Relaxed crystal structures

RbCuNi2S4 (Cmmm), relaxed in r2SCAN:
{"group": "Cmmm", "cell": {"a": 5.778, "b": 9.753, "c": 6.644}, "sites": [["Rb", "2d", 0, 0, 0.5], ["Cu", "2b", 0.5, 0, 0], ["Ni", "4e", 0.25, 0.25, 0], ["S", "8n", 0, 0.3273, 0.2186]]}

CsCuNi2S4 (Cmmm), relaxed in r2SCAN:
{"group": "Cmmm", "cell": {"a": 5.77, "b": 9.864, "c": 6.755}, "sites": [["Cs", "2d", 0, 0, 0.5], ["Cu", "2b", 0.5, 0, 0], ["Ni", "4e", 0.25, 0.25, 0], ["S", "8n", 0, 0.3285, 0.2139]]}

CsCuPd2S4 (Cmmm), relaxed in r2SCAN:
{"group": "Cmmm", "cell": {"a": 6.252, "b": 10.032, "c": 6.74}, "sites": [["Cs", "2d", 0, 0, 0.5], ["Cu", "2b", 0.5, 0, 0], ["Pd", "4e", 0.25, 0.25, 0], ["S", "8n", 0, 0.3363, 0.2238]]}

Rb2CuFeS4 (Fddd), relaxed in r2SCAN:
{"group": "Fddd", "origin": 2, "cell": {"a": 5.457, "b": 13.334, "c": 22.817}, "sites": [["Cu", "8a", 0.125, 0.125, 0.125], ["Fe", "8b", 0.125, 0.125, 0.625], ["Rb", "16g", 0.125, 0.125, 0.4448], ["S", "32h", 0.3895, 0.0314, 0.1788]]}
